Relaxed structures from a DFT study of these cases:
- a Si vacancy with added 4 H near the interface of SiO2 on Si(001) (model 3)
- a Si vacancy near the interface of SiO2 on Si(001) (model 3)

They can include metastable forms and reference structures, such as a clean host or a free molecule. Learned potentials proposed many of the starting structures, and made any amorphous part.

A periodic cell (H10O69Si132), relaxed in r2SCAN:
211
Lattice="10.8886 0 0 0 10.8886 0 0.5359 0.1607 30.0152" pbc="T T T"
O 2.816 8.177 0.129
O 8.327 2.691 0.221
Si 4.393 4.098 0.621
Si 1.658 7.089 0.582
Si 3.936 9.301 0.601
Si 1.287 1.272 0.699
Si 7.252 1.552 0.748
Si 7.452 7.364 0.739
Si 9.138 9.085 0.718
Si 9.441 3.761 0.804
Si 2.815 5.399 1.831
Si 2.836 0.02 1.944
Si 8.329 5.505 1.935
Si 0.09 8.194 1.942
Si 5.58 8.195 1.917
Si 5.677 2.756 2.03
Si 8.3 10.83 2.071
Si 0.05 2.61 2.155
Si 4.225 6.748 3.238
Si 4.232 1.368 3.304
Si 1.491 4.073 3.305
Si 9.717 6.773 3.35
Si 1.459 9.552 3.317
Si 6.99 4.149 3.364
Si 6.843 9.549 3.385
Si 9.634 1.251 3.49
Si 2.853 8.137 4.608
Si 2.861 2.719 4.668
Si 8.293 2.723 4.727
Si 0.162 5.418 4.716
Si 5.566 5.449 4.688
Si 8.282 8.148 4.664
Si 5.534 10.911 4.742
Si 0.148 10.829 4.785
Si 4.221 4.075 6.042
Si 1.523 6.8 6.04
Si 4.173 9.497 6.038
Si 1.506 1.353 6.064
Si 6.918 1.378 6.08
Si 9.678 4.056 6.072
Si 6.933 6.798 6.053
Si 9.636 9.477 6.08
Si 0.134 2.69 7.43
Si 5.566 2.729 7.43
Si 2.874 5.437 7.408
Si 8.3 5.424 7.407
Si 0.134 8.13 7.412
Si 5.556 8.153 7.402
Si 2.837 10.862 7.418
Si 8.289 10.882 7.415
Si 1.512 4.057 8.748
Si 9.654 1.332 8.803
Si 4.199 1.353 8.756
Si 6.946 4.073 8.789
Si 4.219 6.792 8.799
Si 9.673 6.77 8.769
Si 1.474 9.501 8.786
Si 6.909 9.524 8.753
Si 2.848 2.702 10.126
Si 11.061 5.408 10.103
Si 8.284 8.151 10.079
Si 5.543 10.885 10.104
Si 8.296 2.708 10.162
Si 5.592 5.428 10.154
Si 2.841 8.154 10.158
Si 11.011 10.849 10.165
Si 1.513 1.327 11.503
Si 6.883 1.333 11.482
Si 4.208 4.059 11.491
Si 9.724 4.071 11.474
Si 1.504 6.744 11.512
Si 6.959 6.82 11.483
Si 9.617 9.467 11.486
Si 4.191 9.559 11.5
Si 5.44 2.6 12.845
Si 11.069 2.7 12.843
Si 8.4 5.489 12.787
Si 10.939 8.041 12.831
Si 5.587 8.213 12.805
Si 8.211 10.822 12.805
Si 2.913 5.426 12.897
Si 2.815 10.857 12.934
H 7.52 4.539 13.492
H 6.239 3.454 13.756
Si 9.606 1.303 14.05
Si 1.388 9.397 14.133
Si 1.571 4.025 14.237
Si 4.251 6.923 14.202
Si 4.173 1.317 14.35
Si 9.648 6.736 14.338
Si 6.895 9.504 14.262
H 6.713 5.187 15.123
H 7.572 3.539 15.217
Si 10.869 10.746 15.386
Si 2.779 8.165 15.539
Si 11.099 5.348 15.607
Si 8.27 8.165 15.645
Si 8.53 2.531 15.702
Si 3.102 2.933 15.72
Si 5.593 10.883 15.687
Si 5.68 5.986 15.809
O 1.07 0.869 16.079
Si 10.218 3.608 16.895
Si 4.233 4.605 16.871
Si 1.787 6.516 16.91
Si 3.986 9.631 16.888
Si 9.418 9.713 16.919
Si 7.295 1.067 17.011
O 2.458 2.511 17.229
Si 0.923 1.965 17.263
O 2.977 5.517 17.435
Si 6.915 7.255 17.358
O 8.31 10.77 17.532
H 3.078 10.582 17.587
O 5.028 3.937 18.125
O 1.101 7.139 18.25
O 10.059 8.952 18.22
O 6.779 1.951 18.287
H 9.825 3.987 18.266
Si 5.367 8.62 18.435
O 0.406 1.15 18.567
Si 6.328 3.383 18.895
O 7.555 4.458 18.876
O 9.561 6.416 18.958
Si 10.641 7.637 18.974
Si 7.98 6.022 19.14
O 5.925 9.921 19.279
O 4.765 7.579 19.568
Si 10.962 1.209 20.146
O 5.865 3.143 20.411
O 9.364 1.161 20.486
O 11.039 8.1 20.473
O 0.693 2.593 20.674
O 7.722 6.301 20.731
O 4.645 0.825 20.844
Si 5.64 10.449 20.784
O 0.72 10.75 20.786
O 3.273 3.018 21.012
Si 4.573 7.699 21.177
Si 4.723 2.386 21.264
O 1.586 4.982 21.415
Si 10.934 9.414 21.414
O 7.048 10.93 21.388
O 3.048 7.285 21.522
Si 8.615 0.26 21.623
Si 1.79 3.362 21.569
O 4.942 9.226 21.601
O 9.352 9.705 21.651
O 5.531 6.696 21.999
Si 7.024 6.115 22.185
Si 2.345 6.077 22.337
O 7.006 4.561 22.661
O 5.205 2.563 22.801
O 0.779 9.142 22.817
O 8.779 0.983 23.053
O 1.538 2.828 23.07
O 3.497 5.241 23.113
O 7.743 6.975 23.355
O 1.368 6.678 23.467
Si 6.222 3.515 23.628
H 1.996 3.237 23.812
Si 0.682 8.042 23.991
O 10.045 7.707 24.309
Si 8.104 1.199 24.498
O 7.221 2.558 24.461
O 5.365 4.388 24.691
Si 3.93 5.117 24.655
Si 8.59 7.201 24.714
O 7.195 10.786 24.889
O 2.761 4.185 25.297
O 4.023 6.572 25.339
O 1.383 8.607 25.312
O 9.321 1.405 25.54
O 8.693 5.788 25.517
O 7.962 8.354 25.672
O 5.445 8.814 25.699
Si 6.888 9.546 25.899
H 2.847 10.599 25.861
O 0.757 2.677 26.143
Si 4.551 7.656 26.421
Si 2.169 9.44 26.451
Si 10.162 2.219 26.645
Si 2.036 3.553 26.596
O 9.358 3.591 26.983
Si 8.962 5.167 26.989
O 3.276 8.41 27.077
O 3.113 2.599 27.327
O 5.281 4.141 27.415
O 6.93 10.178 27.397
O 5.418 6.823 27.52
O 1.632 4.778 27.559
O 1.122 9.966 27.569
O 5.371 1.434 27.724
O 10.178 6.016 27.678
O 7.603 5.329 27.841
O 10.369 1.188 27.885
Si 4.563 2.804 28.005
Si 6.019 5.429 28.095
Si 6.151 0.217 28.47
Si 0.579 5.515 28.534
Si 11.026 10.757 28.577
O 9.911 9.723 29.155
O 1.376 6.714 29.267
H 7.698 7.293 29.321
O 5.099 10.171 29.275
O 7.215 0.91 29.461
O 4.405 3.093 29.592
O 10.919 4.426 29.586
H 2.332 2.351 29.693
O 5.75 5.347 29.699
O 0.931 0.312 29.91

A periodic cell (H10O69Si132, charge +1, net moment 1 μB), relaxed in r2SCAN:
211
Lattice="10.8886 0 0 0 10.8886 0 0.5359 0.1607 30.0152" pbc="T T T"
O 2.815 8.181 0.132
O 8.332 2.689 0.226
Si 4.394 4.097 0.601
Si 1.656 7.09 0.566
Si 3.938 9.303 0.587
Si 1.283 1.267 0.679
Si 7.253 1.55 0.733
Si 7.449 7.359 0.724
Si 9.133 9.084 0.699
Si 9.447 3.763 0.794
Si 2.818 5.401 1.829
Si 2.834 0.023 1.938
Si 8.325 5.506 1.933
Si 0.086 8.197 1.938
Si 5.581 8.193 1.913
Si 5.674 2.756 2.026
Si 0.061 2.611 2.148
Si 8.302 10.828 2.069
Si 4.223 6.751 3.227
Si 4.232 1.368 3.295
Si 1.493 4.077 3.298
Si 9.715 6.775 3.342
Si 1.458 9.554 3.303
Si 6.986 4.149 3.353
Si 6.844 9.549 3.377
Si 9.636 1.257 3.474
Si 2.852 8.14 4.611
Si 5.533 0.024 4.741
Si 2.861 2.72 4.67
Si 8.291 2.726 4.728
Si 0.162 5.42 4.715
Si 5.565 5.454 4.689
Si 8.282 8.149 4.668
Si 0.147 10.829 4.784
Si 4.222 4.077 6.036
Si 1.522 6.8 6.036
Si 4.174 9.499 6.033
Si 1.504 1.354 6.057
Si 6.918 1.378 6.075
Si 9.678 4.059 6.067
Si 6.932 6.799 6.05
Si 9.636 9.48 6.077
Si 0.133 2.691 7.435
Si 5.566 2.732 7.435
Si 2.874 5.438 7.413
Si 8.301 5.425 7.414
Si 0.136 8.131 7.418
Si 5.554 8.155 7.408
Si 2.837 10.863 7.424
Si 8.288 10.884 7.422
Si 1.513 4.057 8.748
Si 9.654 1.334 8.804
Si 4.199 1.355 8.755
Si 6.947 4.074 8.79
Si 4.219 6.793 8.8
Si 9.673 6.772 8.77
Si 1.475 9.502 8.787
Si 6.909 9.524 8.754
Si 2.849 2.703 10.136
Si 11.062 5.409 10.111
Si 8.284 8.152 10.088
Si 5.543 10.886 10.112
Si 8.296 2.709 10.172
Si 5.593 5.429 10.164
Si 2.841 8.155 10.169
Si 11.011 10.849 10.174
Si 1.513 1.327 11.507
Si 6.883 1.335 11.486
Si 4.208 4.062 11.497
Si 9.726 4.071 11.479
Si 1.504 6.744 11.518
Si 6.96 6.821 11.489
Si 9.617 9.467 11.492
Si 4.191 9.56 11.505
Si 8.401 5.49 12.797
Si 10.938 8.04 12.842
Si 5.587 8.212 12.817
Si 8.21 10.822 12.815
Si 5.438 2.6 12.856
Si 11.068 2.699 12.856
Si 2.913 5.426 12.91
Si 2.814 10.856 12.944
H 7.518 4.533 13.487
H 6.24 3.456 13.761
Si 9.605 1.302 14.058
Si 1.39 9.395 14.14
Si 1.571 4.024 14.245
Si 4.251 6.923 14.213
Si 9.649 6.735 14.348
Si 6.896 9.505 14.271
Si 4.173 1.316 14.357
H 6.711 5.189 15.117
H 7.583 3.541 15.212
Si 10.871 10.745 15.395
Si 2.78 8.165 15.549
Si 11.1 5.345 15.621
Si 8.533 2.532 15.713
Si 3.105 2.934 15.732
Si 8.271 8.166 15.656
Si 5.594 10.883 15.697
Si 5.685 5.986 15.816
O 1.072 0.879 16.069
Si 10.221 3.606 16.909
Si 4.238 4.606 16.881
Si 1.788 6.516 16.923
Si 3.986 9.633 16.896
Si 9.423 9.714 16.933
Si 7.297 1.069 17.022
O 2.46 2.508 17.234
Si 0.925 1.96 17.271
O 2.979 5.517 17.438
Si 6.916 7.254 17.367
O 8.312 10.77 17.535
H 3.074 10.586 17.587
O 5.032 3.936 18.13
O 10.063 8.951 18.228
O 6.78 1.952 18.293
H 9.826 3.986 18.278
O 1.103 7.141 18.258
Si 5.367 8.622 18.444
O 0.403 1.133 18.561
Si 6.331 3.384 18.905
O 7.558 4.458 18.875
O 9.564 6.416 18.957
Si 10.643 7.636 18.987
Si 7.984 6.019 19.147
O 5.924 9.925 19.278
O 4.763 7.577 19.566
Si 10.964 1.204 20.145
O 5.868 3.144 20.418
O 9.366 1.156 20.483
O 11.039 8.098 20.484
O 0.698 2.593 20.655
O 7.723 6.302 20.733
O 4.647 0.826 20.846
Si 5.641 10.45 20.788
O 0.726 10.748 20.787
O 3.274 3.019 21.008
Si 4.569 7.697 21.178
Si 4.722 2.386 21.269
O 1.584 4.982 21.406
Si 10.939 9.416 21.424
O 7.052 10.925 21.389
O 3.044 7.285 21.518
Si 8.618 0.26 21.625
Si 1.789 3.361 21.559
O 4.942 9.224 21.598
O 9.359 9.708 21.662
O 5.527 6.691 21.994
Si 7.019 6.113 22.186
Si 2.341 6.075 22.33
O 7.006 4.56 22.661
O 5.201 2.564 22.806
O 0.789 9.144 22.825
O 8.778 0.993 23.051
O 1.528 2.825 23.057
O 3.495 5.239 23.105
O 7.734 6.977 23.355
O 1.368 6.674 23.465
Si 6.221 3.516 23.63
H 1.989 3.228 23.8
Si 0.682 8.036 23.99
O 10.043 7.705 24.301
Si 8.101 1.202 24.494
O 7.218 2.56 24.468
Si 3.929 5.12 24.646
O 5.366 4.394 24.691
Si 8.589 7.201 24.707
O 7.195 10.786 24.884
O 2.762 4.187 25.293
O 4.019 6.574 25.333
O 1.374 8.594 25.323
O 9.316 1.402 25.544
O 8.693 5.787 25.512
O 7.964 8.351 25.672
O 5.445 8.815 25.694
Si 6.89 9.544 25.889
H 2.838 10.597 25.851
O 0.756 2.676 26.135
Si 4.551 7.657 26.412
Si 2.168 9.436 26.445
Si 10.162 2.22 26.638
Si 2.035 3.552 26.584
O 9.362 3.593 26.988
Si 8.961 5.167 26.981
O 3.28 8.414 27.078
O 3.108 2.598 27.323
O 5.28 4.139 27.413
O 6.933 10.174 27.391
O 5.416 6.824 27.516
O 1.632 4.773 27.556
O 1.131 9.965 27.576
O 5.371 1.434 27.721
O 10.174 6.019 27.677
O 7.604 5.329 27.841
O 10.374 1.193 27.886
Si 4.559 2.803 27.993
Si 6.019 5.431 28.082
Si 6.154 0.216 28.454
Si 0.578 5.517 28.518
Si 11.025 10.757 28.566
O 9.905 9.723 29.144
O 1.377 6.716 29.258
H 7.691 7.285 29.309
O 5.104 10.174 29.272
O 7.217 0.907 29.455
O 4.399 3.09 29.587
O 10.924 4.437 29.588
H 2.325 2.338 29.665
O 5.751 5.348 29.692
O 0.914 0.303 29.92

A periodic cell (H10O69Si132, charge +2), relaxed in r2SCAN:
211
Lattice="10.8886 0 0 0 10.8886 0 0.5359 0.1607 30.0152" pbc="T T T"
O 2.814 8.182 0.133
O 8.336 2.687 0.228
Si 1.654 7.091 0.549
Si 4.393 4.097 0.583
Si 3.939 9.305 0.574
Si 1.28 1.262 0.66
Si 7.254 1.548 0.717
Si 7.445 7.354 0.709
Si 9.129 9.082 0.68
Si 9.453 3.764 0.782
Si 2.82 5.402 1.826
Si 2.833 0.024 1.932
Si 8.322 5.506 1.929
Si 0.082 8.199 1.933
Si 5.583 8.19 1.908
Si 5.672 2.754 2.019
Si 0.07 2.612 2.141
Si 8.305 10.825 2.064
Si 4.222 6.753 3.217
Si 4.232 1.367 3.284
Si 1.495 4.08 3.29
Si 6.984 4.147 3.341
Si 9.715 6.775 3.333
Si 1.458 9.554 3.29
Si 6.845 9.547 3.369
Si 9.638 1.26 3.46
Si 2.852 8.141 4.611
Si 5.533 0.025 4.737
Si 2.862 2.72 4.668
Si 8.291 2.727 4.727
Si 0.162 5.421 4.713
Si 5.566 5.456 4.688
Si 8.283 8.148 4.67
Si 0.147 10.828 4.781
Si 1.504 1.353 6.049
Si 4.224 4.078 6.029
Si 1.522 6.8 6.03
Si 6.933 6.799 6.046
Si 4.176 9.501 6.027
Si 6.919 1.377 6.068
Si 9.679 4.061 6.061
Si 9.637 9.48 6.071
Si 0.134 2.691 7.437
Si 5.569 2.732 7.438
Si 2.875 5.438 7.416
Si 8.302 5.424 7.418
Si 0.139 8.131 7.421
Si 5.554 8.156 7.412
Si 2.838 10.863 7.426
Si 8.288 10.885 7.425
Si 1.515 4.057 8.745
Si 9.654 1.335 8.802
Si 4.199 1.356 8.752
Si 6.948 4.075 8.79
Si 4.22 6.793 8.798
Si 9.673 6.773 8.769
Si 1.476 9.503 8.786
Si 6.91 9.525 8.753
Si 2.851 2.704 10.146
Si 11.065 5.409 10.117
Si 8.285 8.154 10.095
Si 5.543 10.886 10.121
Si 8.298 2.71 10.181
Si 5.594 5.431 10.171
Si 2.841 8.154 10.176
Si 11.012 10.85 10.181
Si 1.512 1.328 11.508
Si 6.883 1.338 11.489
Si 4.21 4.065 11.501
Si 9.727 4.072 11.481
Si 1.504 6.744 11.521
Si 6.96 6.823 11.493
Si 9.618 9.47 11.496
Si 4.189 9.56 11.508
Si 8.403 5.492 12.807
Si 5.586 8.213 12.831
Si 8.211 10.824 12.826
Si 5.438 2.601 12.866
Si 11.069 2.698 12.871
Si 2.913 5.427 12.922
Si 10.938 8.04 12.852
Si 2.812 10.856 12.955
H 7.516 4.53 13.485
H 6.242 3.456 13.77
Si 9.602 1.305 14.068
Si 1.388 9.396 14.146
Si 4.245 6.927 14.222
Si 1.571 4.026 14.253
Si 6.896 9.507 14.279
Si 4.171 1.316 14.36
Si 9.649 6.734 14.358
H 6.706 5.199 15.103
H 7.598 3.55 15.211
Si 10.872 10.747 15.407
Si 11.1 5.344 15.637
Si 2.778 8.171 15.562
Si 8.537 2.537 15.728
Si 3.108 2.936 15.745
Si 8.272 8.17 15.669
Si 5.595 10.888 15.707
Si 5.687 5.989 15.821
O 1.071 0.894 16.061
Si 10.225 3.606 16.928
Si 4.241 4.611 16.893
Si 1.788 6.521 16.939
Si 3.987 9.639 16.902
Si 7.298 1.074 17.034
Si 9.427 9.717 16.951
O 2.465 2.505 17.241
Si 0.929 1.956 17.283
O 2.981 5.521 17.442
Si 6.918 7.253 17.375
O 8.31 10.772 17.539
H 3.073 10.592 17.592
O 5.038 3.943 18.135
O 10.065 8.952 18.241
O 6.778 1.956 18.3
H 9.829 3.988 18.296
O 1.104 7.147 18.269
Si 5.367 8.623 18.453
O 0.405 1.112 18.558
Si 6.334 3.387 18.918
O 7.563 4.46 18.877
O 9.566 6.417 18.96
Si 10.645 7.638 19.005
Si 7.99 6.018 19.16
O 5.924 9.927 19.277
O 4.755 7.577 19.563
Si 10.968 1.196 20.147
O 5.868 3.148 20.427
O 9.371 1.148 20.48
O 11.04 8.098 20.498
O 0.703 2.592 20.634
O 7.724 6.305 20.739
O 4.654 0.827 20.848
Si 5.644 10.448 20.794
O 0.734 10.745 20.794
O 3.275 3.016 21.009
Si 4.563 7.695 21.179
Si 4.722 2.386 21.277
O 1.583 4.98 21.397
Si 10.947 9.417 21.441
O 7.059 10.916 21.387
O 3.037 7.285 21.514
Si 8.622 0.26 21.63
Si 1.786 3.36 21.551
O 4.943 9.22 21.596
O 9.368 9.711 21.68
O 5.52 6.683 21.985
Si 7.013 6.111 22.19
Si 2.338 6.071 22.326
O 7.006 4.558 22.663
O 5.201 2.563 22.813
O 0.801 9.143 22.838
O 8.775 1.007 23.048
O 1.513 2.821 23.045
O 3.495 5.236 23.097
O 7.716 6.981 23.359
O 1.369 6.666 23.466
Si 6.221 3.518 23.635
H 1.979 3.216 23.789
Si 0.681 8.025 23.993
O 10.037 7.694 24.284
Si 8.098 1.206 24.493
O 7.216 2.564 24.478
Si 3.927 5.121 24.639
O 5.366 4.4 24.693
Si 8.585 7.199 24.703
O 7.196 10.786 24.877
O 2.762 4.184 25.285
O 4.011 6.574 25.331
O 1.356 8.569 25.341
O 9.312 1.397 25.547
O 8.687 5.784 25.508
O 7.97 8.351 25.673
O 5.449 8.812 25.683
H 2.82 10.588 25.823
Si 6.893 9.541 25.877
O 0.753 2.675 26.129
Si 4.55 7.659 26.401
Si 2.165 9.43 26.436
Si 10.16 2.22 26.632
Si 2.033 3.55 26.572
O 9.363 3.592 26.992
Si 8.958 5.165 26.974
O 3.287 8.422 27.075
O 3.104 2.596 27.319
O 5.277 4.14 27.411
O 6.932 10.171 27.384
O 1.633 4.771 27.55
O 5.415 6.827 27.511
O 1.141 9.967 27.582
O 5.372 1.437 27.718
O 10.169 6.02 27.674
O 7.604 5.328 27.842
O 10.377 1.198 27.888
Si 4.555 2.803 27.982
Si 6.018 5.434 28.07
Si 6.156 0.216 28.439
Si 0.578 5.519 28.502
Si 11.024 10.758 28.556
O 9.901 9.72 29.132
O 1.377 6.719 29.247
H 7.685 7.279 29.295
O 5.107 10.178 29.269
O 7.22 0.904 29.447
H 2.319 2.324 29.639
O 4.393 3.089 29.581
O 10.93 4.445 29.587
O 5.749 5.351 29.686
O 0.897 0.295 29.928

A periodic cell (H10O69Si132), relaxed in HSE06:
211
Lattice="10.8886 0 0 0 10.8886 0 0.5359 0.1607 30.0152" pbc="T T T"
O 2.823 8.177 0.168
O 8.323 2.699 0.264
Si 4.401 4.111 0.641
Si 1.667 7.089 0.616
Si 3.94 9.301 0.636
Si 1.292 1.268 0.723
Si 7.251 1.557 0.779
Si 9.439 3.766 0.841
Si 7.463 7.371 0.784
Si 9.149 9.095 0.751
Si 2.828 5.408 1.862
Si 2.831 0.014 1.975
Si 8.331 5.509 1.974
Si 0.095 8.195 1.97
Si 5.585 8.198 1.95
Si 5.673 2.76 2.053
Si 8.302 10.836 2.098
Si 0.054 2.609 2.177
Si 4.229 1.371 3.325
Si 1.496 4.076 3.324
Si 4.23 6.754 3.267
Si 1.459 9.551 3.346
Si 6.986 4.151 3.389
Si 9.721 6.778 3.377
Si 6.846 9.555 3.41
Si 9.637 1.256 3.514
Si 2.855 8.14 4.631
Si 2.86 2.722 4.687
Si 8.293 2.727 4.744
Si 0.168 5.42 4.733
Si 5.567 5.452 4.711
Si 8.283 8.153 4.683
Si 5.533 0.028 4.76
Si 0.148 10.832 4.806
Si 1.505 1.358 6.079
Si 6.918 1.383 6.094
Si 4.22 4.079 6.059
Si 9.678 4.061 6.084
Si 1.525 6.802 6.057
Si 6.934 6.803 6.068
Si 4.174 9.503 6.053
Si 9.634 9.481 6.097
Si 5.565 2.734 7.439
Si 11.02 2.695 7.44
Si 2.873 5.44 7.42
Si 8.302 5.427 7.416
Si 0.134 8.133 7.42
Si 5.555 8.158 7.412
Si 2.837 10.866 7.429
Si 8.287 10.887 7.425
Si 9.651 1.337 8.809
Si 4.199 1.357 8.761
Si 1.509 4.062 8.755
Si 6.946 4.078 8.794
Si 4.218 6.798 8.805
Si 9.672 6.774 8.774
Si 1.472 9.505 8.791
Si 6.907 9.529 8.758
Si 2.847 2.706 10.125
Si 11.058 5.414 10.106
Si 8.284 8.156 10.076
Si 5.541 10.889 10.104
Si 8.292 2.712 10.165
Si 5.591 5.433 10.153
Si 2.837 8.159 10.16
Si 11.009 10.853 10.164
Si 1.511 1.33 11.496
Si 6.88 1.335 11.48
Si 4.206 4.064 11.486
Si 9.718 4.077 11.471
Si 1.501 6.749 11.512
Si 6.956 6.827 11.476
Si 9.616 9.47 11.481
Si 4.185 9.566 11.496
Si 5.434 2.603 12.838
Si 11.066 2.704 12.828
Si 8.394 5.499 12.779
Si 10.937 8.05 12.826
Si 5.581 8.217 12.793
Si 8.208 10.82 12.797
Si 2.912 5.429 12.889
Si 2.81 10.862 12.927
H 7.509 4.557 13.489
H 6.234 3.456 13.748
Si 9.613 1.3 14.031
Si 1.388 9.405 14.127
Si 1.564 4.029 14.219
Si 4.248 6.929 14.191
Si 6.885 9.505 14.249
Si 4.164 1.322 14.341
Si 9.64 6.747 14.324
H 6.704 5.187 15.121
H 7.575 3.538 15.152
Si 10.861 10.747 15.376
Si 2.779 8.169 15.526
Si 11.093 5.355 15.576
Si 8.246 8.161 15.634
Si 8.525 2.534 15.662
Si 3.084 2.938 15.707
Si 5.586 10.885 15.669
Si 5.669 5.991 15.801
O 1.046 0.858 16.101
Si 10.202 3.62 16.854
Si 4.216 4.611 16.855
Si 1.775 6.52 16.887
Si 3.989 9.632 16.877
Si 9.395 9.714 16.892
Si 7.287 1.08 16.978
O 2.436 2.521 17.209
Si 0.902 1.98 17.257
O 2.96 5.522 17.413
Si 6.9 7.254 17.358
O 8.297 10.782 17.496
H 3.079 10.586 17.566
O 5.019 3.951 18.104
O 6.772 1.974 18.244
H 9.789 4.016 18.213
O 1.074 7.144 18.215
O 10.037 8.951 18.186
Si 5.359 8.626 18.437
O 0.385 1.208 18.581
Si 6.314 3.391 18.874
O 7.538 4.468 18.875
Si 10.625 7.647 18.949
O 9.546 6.428 18.955
Si 7.97 6.025 19.144
O 5.914 9.925 19.278
O 4.761 7.59 19.572
Si 10.948 1.238 20.158
O 5.842 3.135 20.383
O 11.037 8.127 20.436
O 9.354 1.185 20.509
O 0.678 2.611 20.708
O 7.723 6.296 20.737
O 4.635 0.825 20.842
Si 5.633 10.453 20.782
O 0.708 10.77 20.773
O 3.26 3.015 21.022
Si 4.577 7.707 21.181
Si 4.713 2.385 21.254
O 1.589 4.987 21.447
Si 10.925 9.429 21.388
O 7.042 10.934 21.381
O 3.058 7.282 21.528
Si 8.606 0.262 21.625
Si 1.787 3.368 21.593
O 4.937 9.235 21.601
O 9.344 9.712 21.623
O 5.546 6.72 22.003
Si 7.03 6.122 22.193
Si 2.347 6.09 22.355
O 6.987 4.572 22.669
O 5.206 2.565 22.783
O 0.763 9.153 22.791
O 8.767 0.952 23.068
O 1.545 2.831 23.092
O 3.493 5.26 23.139
O 7.764 6.966 23.364
O 1.369 6.709 23.471
Si 6.211 3.513 23.624
H 1.987 3.249 23.835
Si 0.681 8.074 23.982
O 10.05 7.739 24.323
O 7.216 2.556 24.444
Si 8.099 1.203 24.508
O 5.346 4.359 24.698
Si 3.928 5.118 24.676
Si 8.601 7.217 24.724
O 7.191 10.802 24.929
O 2.748 4.207 25.323
O 1.392 8.665 25.284
O 4.051 6.567 25.357
O 9.32 1.435 25.537
O 8.723 5.814 25.539
O 7.956 8.367 25.672
O 5.445 8.819 25.739
Si 6.886 9.555 25.928
H 2.863 10.623 25.909
O 0.762 2.683 26.172
Si 4.55 7.656 26.444
Si 2.167 9.454 26.457
Si 2.037 3.562 26.622
Si 10.16 2.229 26.654
O 9.363 3.605 26.995
Si 8.974 5.182 27.007
O 3.257 8.401 27.073
O 3.126 2.617 27.341
O 5.306 4.14 27.44
O 6.924 10.183 27.427
O 1.629 4.771 27.598
O 5.404 6.822 27.551
O 1.106 9.96 27.572
O 10.188 6.018 27.711
O 5.367 1.438 27.768
O 7.609 5.355 27.845
O 10.356 1.179 27.879
Si 4.57 2.815 28.03
Si 6.027 5.436 28.116
Si 6.153 0.221 28.505
Si 0.581 5.514 28.57
Si 11.024 10.76 28.584
O 9.921 9.731 29.19
O 1.386 6.703 29.307
O 5.11 10.176 29.319
H 7.714 7.289 29.368
O 7.216 0.916 29.494
O 4.398 3.121 29.61
O 10.912 4.437 29.626
H 2.373 2.352 29.743
O 5.769 5.348 29.719
O 0.943 0.335 29.899
